Relaxed surfaces of TiO2 (C2/m)

Miller indices refer to the conventional cell with roughly a = 14.7 Å, b = 3.7 Å, c = 18.0 Å, beta = 97.2°. A slab's termination, or an adsorbate's site, needn't be the most stable one. Unless it was free, the lattice is the bulk crystal's, which may come from another functional.

A (111) slab with NH3 added as an adsorbate (3 H, 1 N, 84 O and 42 Ti atoms), relaxed in r2SCAN with the first 42 atoms held:
130
Lattice="7.6039 0 0 -1.2791 18.2908 0 0 0 24.4632" pbc="T T F"
O 0.952 2.45 6.141
O 6.577 12.882 6.087
O 1.798 10.305 6.288
O 4.458 7.709 6.352
O 2.497 18.115 6.36
O 5.211 15.56 6.501
O -0.322 5.093 6.59
O 1.693 13.134 6.692
O 3.657 2.69 6.752
O 6.485 0.271 6.921
Ti 2.136 3.574 6.942
O 4.507 10.669 6.899
Ti 0.161 13.995 6.893
O 2.308 5.505 7.029
O -0.353 8.102 6.962
O 0.276 15.922 6.977
Ti 2.762 11.641 7.11
Ti 4.725 1.195 7.17
Ti 5.501 8.981 7.176
Ti 6.182 16.898 7.246
Ti 0.606 6.478 7.329
Ti 5.801 12.009 7.514
O 1.276 0.014 7.63
Ti 0.18 1.589 7.57
O 6.152 2.648 7.634
O -0.713 10.445 7.581
O 4.174 13.082 7.555
Ti 0.958 9.501 7.684
Ti 1.644 17.298 7.735
Ti 3.657 6.86 7.761
O 2.012 7.887 7.758
O 2.763 15.765 7.942
O 4.803 5.35 7.961
Ti 4.291 14.92 8.011
Ti 6.318 4.485 8.081
O 1.326 3.073 8.506
O -0.653 13.487 8.453
O 2.069 11.01 8.625
O 4.057 0.563 8.683
O 4.876 8.32 8.689
O 5.561 16.318 8.812
O -0.036 5.909 8.892
O 5.502 11.753 9.544
O -0.068 1.315 9.62
O 0.662 9.314 9.74
O 3.37 6.727 9.829
O 1.383 17.169 9.798
O 4.486 14.428 10.001
O 6.479 4.014 10.05
Ti 1.101 2.698 10.436
Ti 6.668 13.134 10.37
O 3.422 9.678 10.622
Ti 1.733 10.773 10.599
Ti 3.763 0.325 10.666
O 2.534 1.76 10.737
Ti 4.516 8.078 10.678
O 0.489 12.182 10.672
O 4.194 17.573 10.705
O 6.201 7.13 10.801
O -0.592 14.945 10.839
Ti 5.345 16.027 10.814
O 1.383 4.526 10.907
Ti -0.274 5.611 10.885
O 5.117 1.691 11.123
O 5.86 9.504 11.129
Ti 4.728 11.018 11.058
O 3.076 12.115 11.062
Ti 6.781 0.612 11.154
O 3.962 4.461 11.269
O 1.03 6.959 11.334
Ti -0.065 8.554 11.266
O 2.005 14.867 11.327
Ti 0.768 16.295 11.306
O -0.951 17.362 11.263
Ti 2.722 5.882 11.358
Ti 5.387 3.517 11.585
Ti 3.447 13.917 11.596
O 5.568 12.639 11.908
O 0.035 2.208 11.979
O 1.056 9.929 12.126
O 3.806 7.322 12.213
O 1.864 17.745 12.173
O 6.559 4.891 12.411
O 4.609 15.342 12.352
O 4.482 10.707 13.036
O 6.559 0.339 13.159
O 2.402 5.622 13.34
O -0.444 8.308 13.25
O 0.443 16.093 13.286
O 5.1 3.169 13.503
O 3.365 13.492 13.532
Ti 5.652 12.203 13.884
O 1.768 0.892 14.031
Ti 0.23 1.725 13.954
O -0.484 11.256 14.032
O 2.418 8.726 14.178
Ti 0.755 9.816 14.161
Ti 1.603 17.644 14.231
Ti 3.489 7.135 14.277
O 3.256 16.662 14.306
O 0.297 3.566 14.402
Ti 6.266 4.637 14.441
O 5.17 6.193 14.391
O 5.998 13.996 14.378
Ti 4.352 15.083 14.402
Ti 3.785 10.133 14.555
Ti 4.669 18.048 14.727
Ti 6.552 7.665 14.772
O 2.081 11.115 14.792
Ti -0.19 15.443 14.793
Ti 1.697 4.998 14.855
O 4.241 0.73 15.015
O 4.79 8.55 14.988
O 5.666 16.398 15.044
Ti 4.3 2.655 15.066
O -0.048 5.976 15.059
Ti 2.447 13.045 15.163
O 0.936 13.947 15.184
O 2.764 3.514 15.299
O 4.594 11.603 15.355
O 6.933 1.085 15.471
O -0.015 8.939 15.596
O 0.773 16.8 15.613
O 2.653 6.34 15.681
O 5.498 3.75 15.873
O 3.589 14.344 15.857
N 2.398 12.379 17.278
H 1.704 11.672 17.487
H 3.322 12.004 17.467
H 2.259 13.179 17.883

A (111) slab (84 O and 42 Ti atoms), relaxed in r2SCAN with the first 42 atoms held:
126
Lattice="7.6039 0 0 -1.2791 18.2908 0 0 0 24.4632" pbc="T T F"
O 0.952 2.45 6.141
O 6.577 12.882 6.087
O 1.798 10.305 6.288
O 4.458 7.709 6.352
O 2.497 18.115 6.36
O 5.211 15.56 6.501
O -0.322 5.093 6.59
O 1.693 13.134 6.692
O 3.657 2.69 6.752
O 6.485 0.271 6.921
Ti 2.136 3.574 6.942
O 4.507 10.669 6.899
Ti 0.161 13.995 6.893
O 2.308 5.505 7.029
O -0.353 8.102 6.962
O 0.276 15.922 6.977
Ti 2.762 11.641 7.11
Ti 4.725 1.195 7.17
Ti 5.501 8.981 7.176
Ti 6.182 16.898 7.246
Ti 0.606 6.478 7.329
Ti 5.801 12.009 7.514
O 1.276 0.014 7.63
Ti 0.18 1.589 7.57
O 6.152 2.648 7.634
O -0.713 10.445 7.581
O 4.174 13.082 7.555
Ti 0.958 9.501 7.684
Ti 1.644 17.298 7.735
Ti 3.657 6.86 7.761
O 2.012 7.887 7.758
O 2.763 15.765 7.942
O 4.803 5.35 7.961
Ti 4.291 14.92 8.011
Ti 6.318 4.485 8.081
O 1.326 3.073 8.506
O -0.653 13.487 8.453
O 2.069 11.01 8.625
O 4.057 0.563 8.683
O 4.876 8.32 8.689
O 5.561 16.318 8.812
O -0.036 5.909 8.892
O 5.51 11.747 9.549
O -0.075 1.312 9.619
O 0.666 9.312 9.745
O 3.378 6.724 9.832
O 1.361 17.188 9.792
O 4.48 14.427 9.984
O 6.485 4.011 10.051
Ti 1.092 2.699 10.436
Ti 6.679 13.124 10.372
O 3.436 9.678 10.626
Ti 1.743 10.758 10.603
Ti 3.747 0.324 10.663
O 2.522 1.76 10.744
Ti 4.526 8.077 10.682
O 0.5 12.176 10.681
O 4.179 17.568 10.7
O 6.208 7.131 10.811
O -0.615 14.943 10.846
Ti 5.335 16.026 10.816
O 1.388 4.523 10.908
Ti -0.268 5.612 10.887
Ti 6.762 0.614 11.148
O 5.106 1.69 11.114
O 5.871 9.502 11.146
Ti 4.742 11.018 11.071
O 3.086 12.112 11.053
O 1.974 14.873 11.228
O 3.97 4.457 11.284
O 1.038 6.956 11.335
Ti -0.051 8.556 11.279
Ti 0.745 16.305 11.3
O -0.967 17.359 11.262
Ti 2.73 5.878 11.359
Ti 3.407 13.931 11.527
Ti 5.399 3.512 11.588
O 5.584 12.628 11.909
O 0.014 2.205 11.978
O 1.091 9.913 12.13
O 3.812 7.322 12.215
O 1.85 17.736 12.171
O 4.567 15.326 12.343
O 6.571 4.887 12.411
O 4.508 10.714 13.062
O 6.53 0.318 13.151
O 2.41 5.624 13.338
O -0.405 8.311 13.27
O 0.431 16.07 13.277
O 5.136 3.145 13.509
O 3.19 13.548 13.46
Ti 5.74 12.157 13.878
O 1.721 0.868 14.024
Ti 0.195 1.716 13.952
O -0.362 11.269 14.009
O 2.46 8.743 14.196
Ti 0.808 9.78 14.201
Ti 1.566 17.63 14.229
Ti 3.515 7.133 14.278
O 5.947 13.988 14.33
O 3.216 16.625 14.325
O 0.308 3.555 14.405
Ti 6.282 4.628 14.446
O 5.19 6.191 14.382
Ti 4.316 15.056 14.393
Ti 3.855 10.149 14.62
Ti 4.631 18.029 14.717
Ti 6.577 7.653 14.785
Ti -0.228 15.431 14.788
Ti 1.717 4.992 14.852
O 2.151 11.122 14.919
O 4.209 0.712 14.988
O 4.825 8.538 15.001
Ti 2.38 13.053 15.024
O 5.615 16.368 15.04
Ti 4.322 2.639 15.068
O -0.029 5.966 15.061
O 0.855 13.936 15.187
O 2.788 3.499 15.269
O 4.741 11.572 15.358
O 6.876 1.08 15.461
O 0.017 8.922 15.611
O 0.72 16.801 15.602
O 2.677 6.331 15.675
O 3.543 14.205 15.824
O 5.508 3.754 15.874
